Relaxed structures: amorphous Hf0.5Mg0.5O1.09N0.27 on 4H-SiC

The learned potential PET-MAD made the insulator by melting and quenching. DFT then relaxed each cell, the stacks only partly.

A periodic stack with two interfaces, and hydrogen caps where the channel is cut (C120H24Hf22Mg22N14O57Si120), relaxed in r2SCAN:
379
Lattice="9.2284 5.328 0 -9.2284 5.328 0 0 0 43.5736" pbc="T T T"
Si -4.594 2.707 0.018
Si -9.207 5.339 0.014
Si 6.166 5.354 -0.002
Si 1.549 8.017 0.025
Si 3.094 5.34 0.059
C -3.058 1.809 0.623
C 0.013 1.791 0.607
C 3.087 1.797 0.588
C 1.539 4.447 0.597
C -7.666 4.459 0.616
C -4.596 4.48 0.612
C -1.531 4.467 0.598
C 4.622 4.462 0.64
C -3.066 7.141 0.6
C 0.007 7.118 0.599
C 3.082 7.123 0.632
C -1.513 9.781 0.62
Si -3.071 1.782 2.504
Si 0.002 1.777 2.505
Si 3.08 1.779 2.495
Si -7.685 4.443 2.515
Si -4.608 4.45 2.505
Si -1.54 4.444 2.496
Si 1.536 4.437 2.509
Si 4.617 4.441 2.514
Si -3.075 7.112 2.493
Si -0.003 7.104 2.506
Si 3.078 7.106 2.521
Si -1.535 9.768 2.509
C -1.538 0.888 3.142
C 1.538 0.888 3.142
C -6.152 3.552 3.142
C -3.076 3.552 3.142
C 0 3.552 3.142
C 3.076 3.552 3.142
C 6.152 3.552 3.142
C -4.614 6.216 3.142
C -1.538 6.216 3.142
C 1.538 6.216 3.142
C 4.614 6.216 3.142
C 0 8.88 3.142
Si -1.538 0.888 5.036
Si 1.538 0.888 5.036
Si -6.152 3.552 5.036
Si -3.076 3.552 5.036
Si 0 3.552 5.036
Si 3.076 3.552 5.036
Si 6.152 3.552 5.036
Si -4.614 6.216 5.036
Si -1.538 6.216 5.036
Si 1.538 6.216 5.036
Si 4.614 6.216 5.036
Si 0 8.88 5.036
C -3.076 1.776 5.666
C 0 1.776 5.666
C 3.076 1.776 5.666
C -7.69 4.44 5.666
C -4.614 4.44 5.666
C -1.538 4.44 5.666
C 1.538 4.44 5.666
C 4.614 4.44 5.666
C 7.69 4.44 5.666
C -3.076 7.104 5.666
C 0 7.104 5.666
C 3.076 7.104 5.666
Si -3.076 1.776 7.554
Si 0 1.776 7.554
Si 3.076 1.776 7.554
Si -7.69 4.44 7.554
Si -4.614 4.44 7.554
Si -1.538 4.44 7.554
Si 1.538 4.44 7.554
Si 4.614 4.44 7.554
Si 7.69 4.44 7.554
Si -3.076 7.104 7.554
Si 0 7.104 7.554
Si 3.076 7.104 7.554
C 0 0 8.178
C -4.614 2.664 8.178
C -1.538 2.664 8.178
C 1.538 2.664 8.178
C 4.614 2.664 8.178
C -6.152 5.328 8.178
C -3.076 5.328 8.178
C 0 5.328 8.178
C 3.076 5.328 8.178
C 6.152 5.328 8.178
C -1.538 7.992 8.178
C 1.538 7.992 8.178
Si 0 0 10.071
Si -4.614 2.664 10.071
Si -1.538 2.664 10.071
Si 1.538 2.664 10.071
Si 4.614 2.664 10.071
Si -6.152 5.328 10.071
Si -3.076 5.328 10.071
Si 0 5.328 10.071
Si 3.076 5.328 10.071
Si 6.152 5.328 10.071
Si -1.538 7.992 10.071
Si 1.538 7.992 10.071
C -3.076 1.776 10.702
C 0 1.776 10.702
C 3.076 1.776 10.702
C -7.69 4.44 10.702
C -4.614 4.44 10.702
C -1.538 4.44 10.702
C 1.538 4.44 10.702
C 4.614 4.44 10.702
C 7.69 4.44 10.702
C -3.076 7.104 10.702
C 0 7.104 10.702
C 3.076 7.104 10.702
H -3.076 1.776 11.772
H 0 1.776 11.772
H 3.076 1.776 11.772
H -7.69 4.44 11.772
H -4.614 4.44 11.772
H -1.538 4.44 11.772
H 1.538 4.44 11.772
H 4.614 4.44 11.772
H 7.69 4.44 11.772
H -3.076 7.104 11.772
H 0 7.104 11.772
H 3.076 7.104 11.772
H -3.076 1.776 15.632
H 0 1.776 15.632
H 3.076 1.776 15.632
H -7.69 4.44 15.632
H -4.614 4.44 15.632
H -1.538 4.44 15.632
H 1.538 4.44 15.632
H 4.614 4.44 15.632
H 7.69 4.44 15.632
H -3.076 7.104 15.632
H 0 7.104 15.632
H 3.076 7.104 15.632
C -3.076 1.776 16.702
C 0 1.776 16.702
C 3.076 1.776 16.702
C -7.69 4.44 16.702
C -4.614 4.44 16.702
C -1.538 4.44 16.702
C 1.538 4.44 16.702
C 4.614 4.44 16.702
C 7.69 4.44 16.702
C -3.076 7.104 16.702
C 0 7.104 16.702
C 3.076 7.104 16.702
Si 0 0 17.333
Si -4.614 2.664 17.333
Si -1.538 2.664 17.333
Si 1.538 2.664 17.333
Si 4.614 2.664 17.333
Si -6.152 5.328 17.333
Si -3.076 5.328 17.333
Si 0 5.328 17.333
Si 3.076 5.328 17.333
Si 6.152 5.328 17.333
Si -1.538 7.992 17.333
Si 1.538 7.992 17.333
C 0 0 19.227
C -4.614 2.664 19.227
C -1.538 2.664 19.227
C 1.538 2.664 19.227
C 4.614 2.664 19.227
C -6.152 5.328 19.227
C -3.076 5.328 19.227
C 0 5.328 19.227
C 3.076 5.328 19.227
C 6.152 5.328 19.227
C -1.538 7.992 19.227
C 1.538 7.992 19.227
Si -3.076 1.776 19.85
Si 0 1.776 19.85
Si 3.076 1.776 19.85
Si -7.69 4.44 19.85
Si -4.614 4.44 19.85
Si -1.538 4.44 19.85
Si 1.538 4.44 19.85
Si 4.614 4.44 19.85
Si 7.69 4.44 19.85
Si -3.076 7.104 19.85
Si 0 7.104 19.85
Si 3.076 7.104 19.85
C -3.076 1.776 21.738
C 0 1.776 21.738
C 3.076 1.776 21.738
C -7.69 4.44 21.738
C -4.614 4.44 21.738
C -1.538 4.44 21.738
C 1.538 4.44 21.738
C 4.614 4.44 21.738
C 7.69 4.44 21.738
C -3.076 7.104 21.738
C 0 7.104 21.738
C 3.076 7.104 21.738
Si -1.538 0.888 22.369
Si 1.538 0.888 22.369
Si -6.152 3.552 22.369
Si -3.076 3.552 22.369
Si 0 3.552 22.369
Si 3.076 3.552 22.369
Si 6.152 3.552 22.369
Si -4.614 6.216 22.369
Si -1.538 6.216 22.369
Si 1.538 6.216 22.369
Si 4.614 6.216 22.369
Si 0 8.88 22.369
C -1.538 0.888 24.262
C 1.538 0.888 24.262
C -6.152 3.552 24.262
C -3.076 3.552 24.262
C 0 3.552 24.262
C 3.076 3.552 24.262
C 6.152 3.552 24.262
C -4.614 6.216 24.262
C -1.538 6.216 24.262
C 1.538 6.216 24.262
C 4.614 6.216 24.262
C 0 8.88 24.262
Si -0.004 1.771 24.89
Si -4.614 4.436 24.902
Si -1.535 4.44 24.903
Si 1.532 4.438 24.893
Si 4.608 4.433 24.894
Si 7.686 4.437 24.897
Si -6.152 7.097 24.886
Si -3.075 7.097 24.901
Si -0.003 7.102 24.905
Si 3.073 7.099 24.899
Si 6.15 7.097 24.895
Si 1.537 9.759 24.895
C -0.012 1.749 26.785
C -4.623 4.414 26.808
C -1.533 4.424 26.799
C 1.516 4.421 26.791
C 4.586 4.405 26.791
C -6.165 7.074 26.772
C -3.083 7.072 26.795
C -0.011 7.09 26.8
C 3.062 7.08 26.812
C 6.137 7.072 26.783
C 1.527 9.735 26.795
C -1.56 9.753 26.788
Si -1.551 2.637 27.411
Si 1.523 2.64 27.373
Si -6.17 5.302 27.419
Si -3.073 5.293 27.425
Si -0.007 5.32 27.448
Si 3.045 5.294 27.406
Si 6.124 5.293 27.415
Si -4.626 7.941 27.391
Si 1.518 7.961 27.43
Si 4.611 7.957 27.405
Si -0.022 10.625 27.374
Si -1.555 7.978 27.458
O -1.623 2.638 29.022
O 1.57 2.603 29.017
O 0.043 10.577 29.04
O -3.061 5.238 29.087
O 5.981 5.194 29.055
O -6.203 5.304 29.07
O 2.975 5.276 29.078
O 0.049 5.432 29.104
O -4.649 7.878 29.062
O 1.529 7.932 29.125
O 4.616 7.912 29.072
N -1.586 8.028 29.16
Mg 3.009 3.433 30.111
Mg -1.574 6.105 30.22
Mg 4.552 6.106 30.196
Hf 1.253 1.007 30.336
Mg -6.132 3.593 30.335
Mg -4.671 6.105 30.251
Hf -3.002 3.277 30.37
Hf 6.079 3.539 30.359
Hf -0.102 8.882 30.444
Hf 1.472 6.152 30.515
O 4.408 4.322 31.212
O -6.274 7.026 31.264
O 3.074 7.064 31.339
N -4.498 4.351 31.354
O -3.091 7.009 31.427
O -1.585 4.291 31.457
N -7.717 4.561 31.452
O 5.959 6.944 31.461
O 1.633 4.432 31.648
N 0.03 7.119 31.585
N -1.668 9.425 31.692
N 0.138 1.735 31.927
Mg 7.563 6.041 32.333
Hf -0.035 3.596 32.477
Mg 3.339 4.141 32.85
Mg 4.445 7.154 32.907
Hf -1.821 7.739 33.023
Mg 1.262 8.426 33.024
Hf -3.688 4.928 33.092
Hf -7.009 6.08 33.109
O -1.984 5.849 33.724
O 2.485 2.655 33.931
N -3.738 3.201 34.127
O -8.224 4.98 34.205
N 4.006 5.516 34.16
N -5.284 5.598 34.248
O 7.072 6.145 34.243
O -3.423 8.383 34.156
O -0.566 3.527 34.447
O -0.288 7.833 34.431
O 2.523 8.03 34.498
Hf 5.623 4.889 35.062
Mg -0.675 5.77 35.154
Hf -2.183 2.483 35.408
Hf -5.234 7.431 35.422
Mg 2.564 6.235 35.479
Hf -5.215 3.669 35.552
Hf 0.662 9.115 35.825
Mg 0.905 3.062 35.91
O 1.044 5.049 36.209
O 2.397 1.989 36.52
O 4.692 3.805 36.529
O -3.417 3.695 36.731
O 6.228 6.196 36.718
O -6.769 4.393 36.768
O 3.664 7.241 36.79
O -0.719 2.361 36.871
O -1.503 5.901 36.91
O -0.607 10.103 36.871
O -4.41 6.387 37.036
O 0.881 7.507 37.114
Mg -6.268 5.935 37.864
Hf 0.141 5.8 37.978
Hf -1.3 0.835 38.097
Hf -3.078 5.148 38.137
Hf 4.683 6.184 38.231
Mg -4.392 8.052 38.2
Mg 2.348 8.294 38.181
O -4.625 4.716 39.332
O -1.353 4.805 39.274
O 6.249 6.8 39.291
N 4.645 4.422 39.399
N 3.023 1.826 39.505
O -3.058 7.104 39.477
O -0.101 1.69 39.637
O -7.51 4.419 39.606
O 1.409 4.644 39.59
O 7.825 4.613 39.642
N 3.284 7.093 39.588
O 0.118 7.106 39.668
Hf 3.113 3.553 40.513
Hf -7.667 6.19 40.542
Mg -0.257 3.629 40.561
Hf 6.229 3.715 40.637
Mg 0.059 8.931 40.613
Mg -5.738 3.687 40.654
Hf 1.701 6.379 40.69
Mg -4.503 6.241 40.752
Mg -1.562 6.233 40.758
Mg -1.532 0.993 40.964
Mg 4.789 6.436 40.998
N 4.612 2.794 41.787
O -1.411 2.7 41.909
O 1.555 2.659 41.855
O -9.136 5.333 41.916
N 6.2 5.329 41.889
O -6.134 5.359 41.88
O 0.026 5.362 41.879
O 3.058 5.358 41.939
O -3.036 5.482 41.894
O -1.488 8.033 41.858
O 1.527 8.028 41.928
O -4.664 2.732 41.977
Si -1.525 2.699 43.532
Si 4.628 2.709 43.501
Si -0.001 5.34 43.548
Si -3.059 5.37 43.514
Si 1.545 2.67 43.554
Si -6.126 5.349 43.561
Si -1.529 8.017 43.551

A periodic stack with two interfaces, and hydrogen caps where the channel is cut (C120H24Hf22Mg22N14O57Si120), relaxed in r2SCAN:
379
Lattice="9.2284 5.328 0 -9.2284 5.328 0 0 0 43.5575" pbc="T T T"
Si -1.533 2.676 0.007
Si -6.151 5.317 0
Si -3.065 5.322 0.01
Si 0.006 5.321 0.033
Si 6.162 5.336 0.004
Si -1.53 7.997 0.042
Si 4.623 7.968 0
Si 0.014 10.641 0.014
C -3.072 1.777 0.637
C 0.014 1.773 0.592
C -4.606 4.427 0.596
C -1.534 4.443 0.636
C 1.553 4.428 0.592
C 4.633 4.425 0.596
C 7.695 4.445 0.626
C -6.143 7.091 0.615
C -3.073 7.098 0.612
C 0.005 7.101 0.641
C 3.084 7.092 0.594
C 1.547 9.757 0.615
Si 0.006 1.776 2.5
Si -4.613 4.436 2.508
Si -1.538 4.441 2.521
Si 1.543 4.436 2.495
Si 4.616 4.437 2.497
Si 7.69 4.441 2.518
Si -6.152 7.101 2.505
Si -3.077 7.102 2.512
Si 0.004 7.104 2.517
Si 3.076 7.099 2.494
Si 6.15 7.103 2.518
Si 1.54 9.764 2.508
C -1.538 0.888 3.142
C 1.538 0.888 3.142
C -6.152 3.552 3.142
C -3.076 3.552 3.142
C 0 3.552 3.142
C 3.076 3.552 3.142
C 6.152 3.552 3.142
C -4.614 6.216 3.142
C -1.538 6.216 3.142
C 1.538 6.216 3.142
C 4.614 6.216 3.142
C 0 8.88 3.142
Si -1.538 0.888 5.036
Si 1.538 0.888 5.036
Si -6.152 3.552 5.036
Si -3.076 3.552 5.036
Si 0 3.552 5.036
Si 3.076 3.552 5.036
Si 6.152 3.552 5.036
Si -4.614 6.216 5.036
Si -1.538 6.216 5.036
Si 1.538 6.216 5.036
Si 4.614 6.216 5.036
Si 0 8.88 5.036
C -3.076 1.776 5.666
C 0 1.776 5.666
C 3.076 1.776 5.666
C -7.69 4.44 5.666
C -4.614 4.44 5.666
C -1.538 4.44 5.666
C 1.538 4.44 5.666
C 4.614 4.44 5.666
C 7.69 4.44 5.666
C -3.076 7.104 5.666
C 0 7.104 5.666
C 3.076 7.104 5.666
Si -3.076 1.776 7.554
Si 0 1.776 7.554
Si 3.076 1.776 7.554
Si -7.69 4.44 7.554
Si -4.614 4.44 7.554
Si -1.538 4.44 7.554
Si 1.538 4.44 7.554
Si 4.614 4.44 7.554
Si 7.69 4.44 7.554
Si -3.076 7.104 7.554
Si 0 7.104 7.554
Si 3.076 7.104 7.554
C 0 0 8.178
C -4.614 2.664 8.178
C -1.538 2.664 8.178
C 1.538 2.664 8.178
C 4.614 2.664 8.178
C -6.152 5.328 8.178
C -3.076 5.328 8.178
C 0 5.328 8.178
C 3.076 5.328 8.178
C 6.152 5.328 8.178
C -1.538 7.992 8.178
C 1.538 7.992 8.178
Si 0 0 10.071
Si -4.614 2.664 10.071
Si -1.538 2.664 10.071
Si 1.538 2.664 10.071
Si 4.614 2.664 10.071
Si -6.152 5.328 10.071
Si -3.076 5.328 10.071
Si 0 5.328 10.071
Si 3.076 5.328 10.071
Si 6.152 5.328 10.071
Si -1.538 7.992 10.071
Si 1.538 7.992 10.071
C -3.076 1.776 10.702
C 0 1.776 10.702
C 3.076 1.776 10.702
C -7.69 4.44 10.702
C -4.614 4.44 10.702
C -1.538 4.44 10.702
C 1.538 4.44 10.702
C 4.614 4.44 10.702
C 7.69 4.44 10.702
C -3.076 7.104 10.702
C 0 7.104 10.702
C 3.076 7.104 10.702
H -3.076 1.776 11.772
H 0 1.776 11.772
H 3.076 1.776 11.772
H -7.69 4.44 11.772
H -4.614 4.44 11.772
H -1.538 4.44 11.772
H 1.538 4.44 11.772
H 4.614 4.44 11.772
H 7.69 4.44 11.772
H -3.076 7.104 11.772
H 0 7.104 11.772
H 3.076 7.104 11.772
H -3.076 1.776 15.632
H 0 1.776 15.632
H 3.076 1.776 15.632
H -7.69 4.44 15.632
H -4.614 4.44 15.632
H -1.538 4.44 15.632
H 1.538 4.44 15.632
H 4.614 4.44 15.632
H 7.69 4.44 15.632
H -3.076 7.104 15.632
H 0 7.104 15.632
H 3.076 7.104 15.632
C -3.076 1.776 16.702
C 0 1.776 16.702
C 3.076 1.776 16.702
C -7.69 4.44 16.702
C -4.614 4.44 16.702
C -1.538 4.44 16.702
C 1.538 4.44 16.702
C 4.614 4.44 16.702
C 7.69 4.44 16.702
C -3.076 7.104 16.702
C 0 7.104 16.702
C 3.076 7.104 16.702
Si 0 0 17.333
Si -4.614 2.664 17.333
Si -1.538 2.664 17.333
Si 1.538 2.664 17.333
Si 4.614 2.664 17.333
Si -6.152 5.328 17.333
Si -3.076 5.328 17.333
Si 0 5.328 17.333
Si 3.076 5.328 17.333
Si 6.152 5.328 17.333
Si -1.538 7.992 17.333
Si 1.538 7.992 17.333
C 0 0 19.227
C -4.614 2.664 19.227
C -1.538 2.664 19.227
C 1.538 2.664 19.227
C 4.614 2.664 19.227
C -6.152 5.328 19.227
C -3.076 5.328 19.227
C 0 5.328 19.227
C 3.076 5.328 19.227
C 6.152 5.328 19.227
C -1.538 7.992 19.227
C 1.538 7.992 19.227
Si -3.076 1.776 19.85
Si 0 1.776 19.85
Si 3.076 1.776 19.85
Si -7.69 4.44 19.85
Si -4.614 4.44 19.85
Si -1.538 4.44 19.85
Si 1.538 4.44 19.85
Si 4.614 4.44 19.85
Si 7.69 4.44 19.85
Si -3.076 7.104 19.85
Si 0 7.104 19.85
Si 3.076 7.104 19.85
C -3.076 1.776 21.738
C 0 1.776 21.738
C 3.076 1.776 21.738
C -7.69 4.44 21.738
C -4.614 4.44 21.738
C -1.538 4.44 21.738
C 1.538 4.44 21.738
C 4.614 4.44 21.738
C 7.69 4.44 21.738
C -3.076 7.104 21.738
C 0 7.104 21.738
C 3.076 7.104 21.738
Si -1.538 0.888 22.369
Si 1.538 0.888 22.369
Si -6.152 3.552 22.369
Si -3.076 3.552 22.369
Si 0 3.552 22.369
Si 3.076 3.552 22.369
Si 6.152 3.552 22.369
Si -4.614 6.216 22.369
Si -1.538 6.216 22.369
Si 1.538 6.216 22.369
Si 4.614 6.216 22.369
Si 0 8.88 22.369
C -1.538 0.888 24.262
C 1.538 0.888 24.262
C -6.152 3.552 24.262
C -3.076 3.552 24.262
C 0 3.552 24.262
C 3.076 3.552 24.262
C 6.152 3.552 24.262
C -4.614 6.216 24.262
C -1.538 6.216 24.262
C 1.538 6.216 24.262
C 4.614 6.216 24.262
C 0 8.88 24.262
Si -3.081 1.779 24.886
Si 0.001 1.776 24.892
Si 3.073 1.774 24.897
Si -4.621 4.44 24.9
Si -1.537 4.445 24.883
Si 1.545 4.436 24.897
Si 4.609 4.442 24.898
Si 7.689 4.442 24.9
Si -3.079 7.103 24.896
Si -0.001 7.105 24.896
Si 3.08 7.102 24.907
Si 1.535 9.761 24.903
C -3.09 1.792 26.775
C -0.008 1.786 26.799
C 3.06 1.774 26.775
C -4.633 4.441 26.793
C 1.544 4.436 26.806
C -1.535 4.455 26.771
C 4.6 4.452 26.781
C 7.682 4.457 26.799
C -3.083 7.101 26.782
C -0.004 7.104 26.799
C 3.079 7.1 26.827
C 1.522 9.749 26.794
Si 0.005 0.006 27.405
Si -4.611 2.679 27.419
Si -1.563 2.68 27.362
Si 1.545 2.651 27.402
Si 4.593 2.667 27.424
Si -3.094 5.321 27.381
Si 0.008 5.336 27.397
Si 3.08 5.32 27.449
Si 6.123 5.347 27.412
Si -1.548 7.998 27.407
Si 1.528 7.976 27.433
Si -6.18 5.338 27.465
O -1.596 2.819 29.013
O -3.109 5.284 29.029
O 6.111 5.423 29.033
O -1.588 8.046 29.038
O -0.011 0.071 29.073
O -4.583 2.699 29.115
O 1.495 2.652 29.117
N 4.545 2.696 29.103
N -6.368 5.321 29.14
O 0.129 5.294 29.06
O 1.585 7.839 29.097
O 3.057 5.3 29.15
Mg 7.619 4.512 29.836
Mg -3.082 7.082 29.833
Mg 3.03 8.863 30.088
Hf -0.21 3.584 30.237
Hf 3.324 3.516 30.346
Mg 4.838 6.222 30.336
Hf -7.713 5.977 30.384
Hf -3.296 3.773 30.509
Hf 1.402 6.415 30.59
O 1.39 4.424 31.288
O -1.602 4.571 31.274
O -3.002 1.986 31.44
O 0.106 1.97 31.456
O 4.521 4.56 31.541
N 3.038 7.101 31.619
O 1.597 9.644 31.58
O 2.779 1.97 31.719
N -4.749 4.477 31.68
O -3.17 7.207 31.747
N 7.71 4.607 31.799
O -0.019 7.055 31.829
Mg -1.687 6.143 32.576
Mg 5.973 3.719 32.733
Hf -0.027 8.94 32.743
Hf -1.717 1.07 32.765
Hf -4.705 6.336 32.819
Mg 3.75 5.602 33.038
Hf 3.184 8.728 32.962
Hf 1.187 3.071 33.093
N -0.814 3.132 33.767
O 2.383 4.434 33.831
O -6.139 5.385 33.931
O 9.026 5.421 33.964
O -3.1 5.565 33.975
N 6.06 5.566 34.033
O -4.452 7.952 34.066
O -1.245 7.995 34.154
Mg -2.92 3.669 34.382
O 4.468 8.041 34.41
N 1.501 8.554 34.386
O 1.505 2.223 34.99
Hf -7.759 5.512 35.172
Mg 3.521 3.488 35.427
Mg 7.611 4.417 35.424
Mg -3.391 6.863 35.562
Hf 0.145 7.235 35.602
Hf -0.396 3.321 35.803
Hf 5.383 6.372 35.81
Mg 3.079 8.504 35.89
O -0.23 5.33 36.175
O 3.686 5.35 36.196
N -2.266 2.565 36.321
O -0.055 10.357 36.627
O -1.515 7.728 36.692
O -6.546 4.975 36.75
O -4.628 7.791 36.852
O 6.482 5.106 36.959
O 1.531 7.61 36.996
O -3.242 5.35 37.053
O 4.319 7.732 37.157
O 0.203 2.389 37.42
Mg 2.925 6.334 37.73
Mg 1.222 9.415 37.795
Mg -5.214 6.168 37.886
Hf -1.24 0.963 38.034
Hf -3.444 3.475 38.021
Mg 5.771 3.552 38.12
Hf -1.658 6.256 38.175
Mg 0.126 3.386 39.141
O -1.598 4.442 39.177
O 7.87 4.611 39.318
N -2.897 1.826 39.364
O 4.591 4.463 39.445
O -2.99 7.048 39.364
N -4.559 4.422 39.509
O 1.701 4.464 39.475
O -6.06 6.99 39.605
N -0.157 7.009 39.566
O 3.107 7.032 39.632
O -0.077 1.545 39.688
O 1.504 9.715 39.666
Hf 3.164 3.448 40.548
Hf 4.874 6.126 40.484
Hf -6.076 3.608 40.574
Hf -0.229 8.835 40.553
Mg 1.512 0.911 40.658
Hf 1.431 6.141 40.683
Mg -4.472 6.235 40.675
Mg -2.881 3.606 40.791
Mg -1.44 1.025 40.942
Mg -1.591 6.276 40.984
N 3.152 5.264 41.766
N 1.508 7.968 41.786
O 1.684 2.591 41.857
O -1.595 2.702 41.949
O -6.134 5.268 41.884
O -3.046 5.332 41.894
O -0.03 5.38 41.936
O 6.204 5.472 41.905
O -4.666 7.895 41.882
O 4.648 7.967 41.856
O -0.008 10.598 41.909
O -1.506 8.009 41.951
Si 1.56 2.652 43.506
Si 3.103 5.311 43.484
Si -4.608 7.975 43.526
Si 1.537 7.978 43.503
